Relaxed structures from a DFT study of one Mg atom on free-standing pristine monolayer 1H-MoTe2

They can include metastable forms and reference structures, such as a clean host or a free molecule. Learned potentials proposed many of the starting structures, and made any amorphous part.

A slab (MgMo21Te42), relaxed in r2SCAN+rVV10:
64
Lattice="15.928 3.0653 0 -10.6187 12.2614 0 0 0 18" pbc="T T F"
Te -3.541 4.094 5.948
Te 3.536 4.089 5.944
Te 7.078 4.085 5.941
Te 10.617 4.085 5.945
Te 5.305 7.154 5.942
Te 8.85 7.155 5.941
Te 3.532 10.214 5.949
Te 7.08 10.219 5.943
Te -5.306 13.281 5.95
Te 1.758 1.018 5.98
Te -0.004 4.07 5.977
Te 14.165 4.082 5.981
Te -1.774 7.15 5.96
Te 1.761 7.144 5.953
Te -5.315 7.164 5.955
Te -7.095 10.23 5.975
Te -3.543 10.222 5.96
Te 0.002 10.217 5.961
Te -1.76 13.282 5.954
Te 1.785 13.29 5.976
Te 5.308 13.294 5.981
Mo 7.085 2.045 7.743
Mo 3.553 2.055 7.737
Mo 5.309 5.109 7.737
Mo 8.846 5.11 7.737
Mo 12.37 5.12 7.737
Mo 3.533 8.169 7.742
Mo 7.079 8.174 7.737
Mo 10.614 8.18 7.742
Mo 5.308 11.219 7.737
Mo -0.002 2.038 7.792
Mo 10.62 2.049 7.756
Mo -1.778 5.107 7.759
Mo 1.773 5.105 7.755
Mo -3.544 8.179 7.754
Mo -0.002 8.17 7.754
Mo -8.854 11.244 7.791
Mo -5.311 11.245 7.759
Mo -1.769 11.241 7.754
Mo 1.773 11.237 7.759
Mo 8.839 11.239 7.755
Mo 3.541 14.307 7.792
Te 5.319 1.034 9.545
Te 3.553 4.091 9.544
Te 7.079 4.092 9.535
Te 10.607 4.099 9.544
Te -5.315 7.152 9.546
Te 1.771 7.15 9.547
Te 5.311 7.15 9.533
Te 8.844 7.152 9.534
Te 12.372 7.158 9.547
Te 3.542 10.202 9.546
Te 7.073 10.204 9.544
Te -1.771 13.287 9.547
Te 1.796 1.038 9.571
Te -0.001 4.102 9.566
Te 14.129 4.103 9.571
Te -1.776 7.155 9.551
Te -7.069 10.21 9.567
Te -3.539 10.221 9.551
Te -0.001 10.214 9.55
Te 1.755 13.277 9.568
Te 5.308 13.251 9.57
Mg 5.308 15.324 12.059

A slab (MgMo21Te42), relaxed in r2SCAN+rVV10:
64
Lattice="15.928 3.0653 0 -10.6187 12.2614 0 0 0 18" pbc="T T F"
Te 1.775 1.027 5.986
Te 5.316 1.026 5.981
Te -3.537 4.084 5.989
Te 0.004 4.082 5.989
Te 3.545 4.09 5.979
Te 7.085 4.093 5.978
Te 10.623 4.092 5.988
Te 14.162 4.073 6.016
Te -5.309 7.16 5.986
Te -1.767 7.151 5.985
Te 1.772 7.154 5.979
Te 5.313 7.157 5.98
Te 8.854 7.159 5.98
Te -7.08 10.229 5.99
Te -3.531 10.223 5.984
Te 0.012 10.223 5.991
Te 3.544 10.219 5.987
Te 7.076 10.227 5.988
Te -1.757 13.292 5.989
Te 1.791 13.295 6.015
Te 5.299 13.296 6.017
Mo 0.02 2.044 7.789
Mo 3.548 2.049 7.779
Mo 7.082 2.051 7.777
Mo 10.62 2.062 7.788
Mo -1.767 5.107 7.784
Mo 1.777 5.114 7.777
Mo 5.315 5.112 7.774
Mo 8.849 5.117 7.779
Mo 12.378 5.112 7.789
Mo -7.08 8.182 7.784
Mo -3.535 8.18 7.779
Mo 0.004 8.171 7.78
Mo 3.54 8.172 7.779
Mo 7.084 8.177 7.777
Mo 10.621 8.181 7.78
Mo -5.299 11.245 7.78
Mo -1.762 11.245 7.784
Mo 1.786 11.231 7.789
Mo 5.304 11.23 7.789
Mo -8.837 11.261 7.79
Mo 3.543 14.309 7.838
Te 1.793 1.037 9.595
Te 5.318 1.029 9.576
Te -3.541 4.098 9.58
Te 0.011 4.097 9.578
Te 3.548 4.093 9.572
Te 7.081 4.094 9.573
Te 10.606 4.102 9.593
Te 14.163 4.118 9.606
Te -5.306 7.16 9.576
Te -1.768 7.153 9.577
Te 1.774 7.151 9.577
Te 5.314 7.152 9.572
Te 8.851 7.159 9.576
Te -7.066 10.225 9.579
Te -3.532 10.221 9.578
Te 0.002 10.213 9.578
Te 3.544 10.199 9.594
Te 7.085 10.213 9.58
Te -1.773 13.29 9.578
Te 1.751 13.272 9.607
Te 5.338 13.273 9.604
Mg 3.547 14.308 12.022

A slab (MgMo21Te42), relaxed in r2SCAN+rVV10:
64
Lattice="15.928 3.0653 0 -10.6187 12.2614 0 0 0 18" pbc="T T F"
Te 1.754 1.032 6.02
Te 5.303 1.028 5.996
Te -0.003 4.07 6.019
Te 3.54 4.089 5.992
Te 7.08 4.086 5.987
Te 10.625 4.092 5.994
Te 14.173 4.095 6.019
Te -1.775 7.146 5.996
Te 1.768 7.144 5.995
Te -5.312 7.156 5.987
Te 5.308 7.151 5.986
Te 8.848 7.154 5.986
Te 12.384 7.154 5.992
Te -7.088 10.223 5.995
Te -3.545 10.223 5.993
Te -0.003 10.212 5.993
Te 3.536 10.216 5.987
Te 7.076 10.218 5.987
Te -1.766 13.285 5.993
Te 1.776 13.284 5.996
Te 5.308 13.281 5.992
Mo -0.002 2.044 7.841
Mo 7.083 2.045 7.787
Mo 10.623 2.046 7.791
Mo 3.545 2.06 7.794
Mo -1.789 5.107 7.793
Mo 1.784 5.105 7.793
Mo 5.313 5.11 7.785
Mo 8.846 5.112 7.784
Mo 12.382 5.125 7.792
Mo -3.546 8.178 7.787
Mo -0.003 8.169 7.791
Mo 3.541 8.175 7.784
Mo 7.077 8.174 7.782
Mo 10.612 8.18 7.785
Mo -8.862 11.228 7.793
Mo -5.316 11.244 7.792
Mo -1.771 11.24 7.788
Mo 1.767 11.234 7.787
Mo 5.305 11.235 7.786
Mo 8.846 11.238 7.784
Mo 3.55 14.292 7.793
Te 1.791 1.009 9.61
Te 5.316 1.026 9.586
Te -0.002 4.114 9.61
Te 3.557 4.098 9.6
Te 7.082 4.09 9.583
Te 10.61 4.091 9.584
Te 14.133 4.074 9.609
Te -5.315 7.155 9.584
Te -1.779 7.158 9.585
Te 1.775 7.157 9.585
Te 5.312 7.154 9.58
Te 8.844 7.156 9.579
Te 12.368 7.164 9.599
Te -7.081 10.21 9.585
Te -3.543 10.222 9.584
Te -0.004 10.214 9.585
Te 3.538 10.214 9.584
Te 7.076 10.214 9.579
Te -1.767 13.284 9.584
Te 1.767 13.275 9.585
Te 5.307 13.262 9.6
Mg -0.002 2.046 12.014

A slab (MgMo21Te42), relaxed in r2SCAN+rVV10:
64
Lattice="15.928 3.0653 0 -10.6187 12.2614 0 0 0 18" pbc="T T F"
Te 1.767 1.036 6.018
Te 5.309 1.055 5.99
Te -3.542 4.122 5.983
Te -0.005 4.112 5.993
Te 3.537 4.109 5.991
Te 7.078 4.118 5.982
Te 10.618 4.121 5.981
Te 14.155 4.12 5.99
Te -5.319 7.19 5.991
Te -1.776 7.189 5.989
Te 1.767 7.179 5.989
Te 5.305 7.183 5.983
Te 8.845 7.185 5.981
Te 7.078 10.249 5.99
Te -7.096 10.26 6.018
Te -3.546 10.257 5.993
Te 0.004 10.252 5.988
Te 3.546 10.251 5.993
Te -1.769 13.315 5.983
Te 1.777 13.32 5.992
Te 5.324 13.324 6.018
Mo -0.019 2.073 7.792
Mo 3.553 2.072 7.791
Mo 7.084 2.077 7.781
Mo 10.615 2.078 7.779
Mo -1.776 5.145 7.783
Mo 1.767 5.135 7.787
Mo 5.31 5.141 7.779
Mo 8.847 5.141 7.777
Mo 12.383 5.146 7.781
Mo -7.092 8.195 7.791
Mo -3.546 8.21 7.787
Mo -0.002 8.207 7.783
Mo 3.537 8.201 7.783
Mo 7.075 8.201 7.781
Mo 10.616 8.204 7.779
Mo -8.851 11.272 7.841
Mo -5.305 11.288 7.792
Mo -1.766 11.274 7.783
Mo 1.774 11.274 7.787
Mo 5.319 11.258 7.792
Mo 3.534 14.353 7.791
Te 1.768 1.081 9.609
Te 5.328 1.065 9.597
Te -3.546 4.122 9.579
Te -0.009 4.126 9.582
Te 3.544 4.124 9.581
Te 7.082 4.121 9.575
Te 10.613 4.123 9.575
Te 14.137 4.131 9.597
Te -5.31 7.177 9.581
Te -1.773 7.189 9.58
Te 1.766 7.181 9.58
Te 5.308 7.18 9.579
Te 8.846 7.18 9.575
Te -7.057 10.237 9.61
Te 0.003 10.25 9.58
Te 3.536 10.241 9.582
Te 7.077 10.227 9.597
Te -3.532 10.253 9.582
Te -1.767 13.318 9.579
Te 1.76 13.319 9.581
Te 5.284 13.302 9.61
Mg -8.85 11.272 12.019

A slab (MgMo21Te42), relaxed in r2SCAN+rVV10:
64
Lattice="15.928 3.0653 0 -10.6187 12.2614 0 0 0 18" pbc="T T F"
Te 5.284 13.276 5.686
Te 1.765 0.999 5.792
Te -0.008 4.096 5.843
Te 3.532 4.079 5.845
Te 14.136 4.106 5.76
Te 5.299 7.146 5.85
Te 8.84 7.149 5.839
Te -1.782 7.165 5.84
Te 1.763 7.161 5.84
Te 12.376 7.162 5.837
Te -7.116 10.241 5.807
Te 3.532 10.216 5.785
Te 7.073 10.202 5.76
Te 1.77 13.301 5.807
Te 5.302 1.02 5.863
Te 7.074 4.083 5.855
Te 10.612 4.094 5.857
Te -5.324 7.164 5.851
Te -3.56 10.232 5.854
Te -0.012 10.229 5.851
Te -1.77 13.293 5.858
Mo -8.978 11.196 7.542
Mo 5.346 11.284 7.511
Mo 3.621 14.346 7.522
Mo -0.013 1.993 7.589
Mo 3.5 2.021 7.632
Mo 10.639 2.048 7.64
Mo -1.79 5.118 7.633
Mo 1.771 5.117 7.635
Mo 5.3 5.096 7.646
Mo 8.837 5.12 7.65
Mo 12.414 5.106 7.625
Mo -3.548 8.189 7.643
Mo -0.006 8.176 7.638
Mo 3.536 8.201 7.623
Mo 7.073 8.205 7.619
Mo 10.601 8.17 7.637
Mo -5.359 11.231 7.643
Mo -1.787 11.252 7.649
Mo 1.797 11.259 7.608
Mo 8.779 11.267 7.601
Mo 7.079 2.046 7.657
Te 1.698 0.936 9.399
Te 5.28 1.016 9.437
Te 14.205 4.038 9.416
Te -0.008 4.056 9.398
Te 3.517 4.069 9.435
Te 10.633 4.098 9.429
Te 12.383 7.15 9.429
Te -5.357 7.178 9.406
Te -1.779 7.158 9.437
Te 1.775 7.17 9.43
Te 5.303 7.168 9.419
Te 8.826 7.178 9.436
Te -7.224 10.219 9.402
Te -3.572 10.225 9.442
Te 0.02 10.238 9.416
Te 3.6 10.299 9.389
Te 7.024 10.287 9.409
Te -1.752 13.291 9.447
Te 1.882 13.303 9.385
Te 7.071 4.091 9.452
Mg 5.167 13.234 9.779
Te 5.938 13.115 12.314

A slab (MgMo21Te42), relaxed in r2SCAN+rVV10:
64
Lattice="15.928 3.0653 0 -10.6187 12.2614 0 0 0 18" pbc="T T F"
Te 5.021 13.099 7.048
Te 3.539 4.269 7.094
Te -3.394 10.108 7.085
Te 1.768 1.183 7.196
Te -0.017 4.107 7.189
Te 7.042 4.088 7.211
Te 10.562 4.063 7.214
Te 14.092 4.053 7.199
Te -5.24 7.091 7.167
Te -1.761 7.103 7.19
Te 12.378 7.111 7.208
Te 1.726 7.157 7.197
Te 5.315 7.19 7.203
Te 8.837 7.156 7.204
Te -6.986 10.111 7.227
Te 3.452 10.138 7.168
Te -0.01 10.199 7.202
Te 7.053 10.256 7.234
Te 1.643 13.249 7.181
Te -1.836 13.251 7.186
Te -5.366 13.238 7.276
Mo 7.071 2.037 9.001
Mo -0.125 2.109 9
Mo 3.499 2.442 9.001
Mo -1.773 5.093 9.001
Mo 1.77 5.131 9.001
Mo 8.805 5.117 9.001
Mo 12.35 5.071 9
Mo 5.277 5.151 9.001
Mo -3.491 8.144 9.001
Mo 3.496 8.147 9.001
Mo -0.036 8.159 9.001
Mo 7.078 8.192 9.001
Mo 10.627 8.154 9.001
Mo -4.978 10.961 9.001
Mo 5.143 11.139 9.001
Mo 8.966 11.099 9.001
Mo -1.783 11.208 9.001
Mo 1.743 11.21 9
Mg -9.802 11.431 8.999
Mo -7.26 12.117 9.001
Mo -0.105 14.256 9.001
Mo 3.332 14.277 9
Te -5.366 13.238 10.726
Te 1.766 1.182 10.805
Te -0.018 4.106 10.812
Te 7.043 4.088 10.791
Te 10.563 4.063 10.788
Te 14.092 4.053 10.801
Te -5.24 7.09 10.835
Te -1.762 7.103 10.811
Te 12.379 7.11 10.793
Te 1.726 7.157 10.805
Te 5.315 7.19 10.799
Te 8.838 7.156 10.798
Te -6.985 10.111 10.775
Te 3.452 10.138 10.833
Te -0.009 10.199 10.8
Te 7.052 10.257 10.767
Te 1.643 13.249 10.82
Te -1.836 13.251 10.816
Te 3.539 4.269 10.908
Te -3.393 10.108 10.917
Te 5.022 13.1 10.952

A slab (MgMo21Te42), relaxed in r2SCAN+rVV10:
64
Lattice="15.928 3.0653 0 -10.6187 12.2614 0 0 0 18" pbc="T T F"
Te 5.885 12.627 5.728
Mg 5.279 13.45 8.178
Te -0.007 4.063 8.545
Te 3.517 4.069 8.521
Te 7.062 4.093 8.505
Te 10.616 4.082 8.529
Te 12.383 7.143 8.518
Te -1.78 7.16 8.525
Te 1.769 7.175 8.528
Te 5.285 7.183 8.522
Te 8.82 7.186 8.511
Te -3.562 10.23 8.535
Te -5.326 13.27 8.541
Te -1.76 13.287 8.526
Te 1.838 13.272 8.546
Te 1.728 0.924 8.571
Te 14.195 3.99 8.57
Te -5.354 7.184 8.551
Te -7.16 10.232 8.55
Te 0.022 10.24 8.564
Te 3.569 10.32 8.556
Te 6.994 10.351 8.561
Mo 3.516 2.029 10.332
Mo 7.079 2.056 10.314
Mo -1.787 5.111 10.318
Mo 1.768 5.118 10.319
Mo 5.293 5.113 10.305
Mo 8.823 5.126 10.301
Mo 12.395 5.097 10.319
Mo -3.545 8.189 10.326
Mo -0.007 8.171 10.327
Mo 3.529 8.221 10.331
Mo 7.052 8.223 10.313
Mo 10.603 8.173 10.309
Mo -5.335 11.226 10.349
Mo -1.786 11.256 10.33
Mo 0.017 14.292 10.331
Mo -0.003 2.011 10.352
Mo -8.865 11.184 10.45
Mo 1.808 11.276 10.371
Mo 8.791 11.29 10.356
Mo 5.265 11.374 10.418
Mo 3.55 14.223 10.434
Te 5.306 1.032 12.113
Te -0.01 4.091 12.11
Te 3.533 4.091 12.11
Te 7.065 4.103 12.103
Te 10.601 4.102 12.095
Te 12.372 7.15 12.107
Te -5.328 7.156 12.105
Te -1.782 7.151 12.121
Te 1.767 7.16 12.12
Te 5.299 7.165 12.098
Te 8.822 7.17 12.098
Te -3.543 10.22 12.131
Te -0.008 10.221 12.119
Te 7.034 10.242 12.145
Te -1.781 13.298 12.119
Te 1.769 1.029 12.172
Te 14.142 4.084 12.154
Te -7.068 10.228 12.205
Te 3.551 10.233 12.173
Te 1.745 13.299 12.194
Te 5.3 13.312 12.272

A slab (MgMo21Te42), relaxed in r2SCAN+rVV10:
64
Lattice="15.928 3.0653 0 -10.6187 12.2614 0 0 0 18" pbc="T T F"
Te 3.523 4.282 7.082
Te -3.401 10.126 7.091
Te 5.001 13.133 7.05
Te 1.715 1.154 7.222
Te 14.153 4.034 7.237
Te 7.043 4.094 7.198
Te 10.582 4.067 7.21
Te -0.011 4.151 7.153
Te -5.283 7.098 7.199
Te -1.781 7.11 7.197
Te 8.845 7.141 7.208
Te 12.391 7.104 7.194
Te 1.717 7.171 7.184
Te 5.302 7.181 7.208
Te -6.939 10.14 7.196
Te 3.459 10.147 7.173
Te -0.009 10.2 7.199
Te 7.043 10.194 7.191
Te 1.636 13.246 7.166
Te -1.835 13.262 7.194
Te 5.234 1.014 7.275
Mo 7.062 2.063 8.998
Mo -0.076 2.206 8.998
Mo 3.453 2.48 8.998
Mo -1.771 5.08 8.998
Mo 5.277 5.139 8.998
Mo 8.808 5.099 8.998
Mo 12.364 5.078 8.998
Mo 1.754 5.153 8.998
Mo 3.474 8.143 8.998
Mo 10.648 8.133 8.998
Mo -3.51 8.162 8.998
Mo -0.038 8.161 8.998
Mo 7.076 8.185 8.998
Mo -4.99 11.016 8.998
Mo 5.196 11.077 8.999
Mo 8.857 11.102 8.998
Mo -1.78 11.208 8.998
Mo 1.737 11.226 8.998
Mo -7.3 12.188 8.998
Mg 6.767 13.396 9.002
Mo 3.351 14.203 8.998
Mo -0.081 14.267 8.998
Te 5.234 1.013 10.721
Te 1.714 1.153 10.773
Te 14.153 4.035 10.759
Te 7.043 4.094 10.798
Te 10.582 4.068 10.787
Te -0.011 4.15 10.843
Te -5.282 7.098 10.798
Te -1.781 7.11 10.799
Te 8.846 7.141 10.789
Te 12.391 7.104 10.802
Te 1.717 7.171 10.812
Te 5.302 7.181 10.788
Te -6.937 10.14 10.801
Te 3.459 10.147 10.823
Te -0.009 10.201 10.796
Te 7.043 10.194 10.806
Te 1.636 13.245 10.831
Te -1.835 13.262 10.802
Te 3.523 4.282 10.914
Te -3.4 10.126 10.905
Te 4.999 13.132 10.95

A slab (MgMo21Te42), relaxed in r2SCAN+rVV10:
64
Lattice="15.928 3.0653 0 -10.6187 12.2614 0 0 0 18" pbc="T T F"
Te 0.003 4.262 7.052
Te -6.934 10.133 7.053
Te 1.618 13.196 7.072
Te 1.832 1.069 7.246
Te -3.535 4.101 7.197
Te 3.541 4.132 7.205
Te 7.063 4.085 7.204
Te 10.593 4.052 7.21
Te -5.3 7.127 7.204
Te 8.862 7.129 7.204
Te -1.79 7.169 7.206
Te 1.78 7.186 7.206
Te 5.32 7.176 7.207
Te -3.525 10.215 7.201
Te -0.026 10.193 7.197
Te 3.511 10.23 7.202
Te 7.109 10.199 7.203
Te -5.299 13.269 7.2
Te -1.808 13.269 7.198
Te 14.099 4.125 7.256
Te 5.325 13.216 7.257
Mo 7.061 2.031 9
Mo 3.616 2.1 9
Mo 0.01 2.507 9
Mg 15.924 3.066 8.999
Mo -1.736 5.121 9
Mo 1.733 5.136 9
Mo 5.304 5.137 9
Mo 8.832 5.084 9
Mo 12.315 5.152 9
Mo -7.045 8.197 9
Mo -3.555 8.18 9
Mo -0.014 8.168 9
Mo 3.54 8.201 9
Mo 7.111 8.169 9
Mo 10.631 8.163 9
Mo -8.439 11.034 9.001
Mo -5.316 11.201 9
Mo -1.775 11.232 9
Mo 5.321 11.156 9
Mo 1.702 11.253 9
Mo 3.17 14.085 9
Mo -0.027 14.232 9
Te 14.098 4.124 10.743
Te 5.325 13.216 10.743
Te 1.831 1.069 10.754
Te -3.535 4.101 10.802
Te 3.541 4.132 10.795
Te 7.063 4.085 10.795
Te 10.593 4.052 10.79
Te -5.3 7.127 10.797
Te 8.862 7.129 10.796
Te -1.79 7.169 10.794
Te 1.78 7.186 10.794
Te 5.32 7.176 10.793
Te -3.524 10.215 10.799
Te -0.026 10.193 10.802
Te 3.511 10.23 10.797
Te 7.108 10.199 10.798
Te -5.299 13.27 10.8
Te -1.808 13.27 10.802
Te 0.003 4.262 10.948
Te -6.933 10.133 10.948
Te 1.618 13.196 10.927
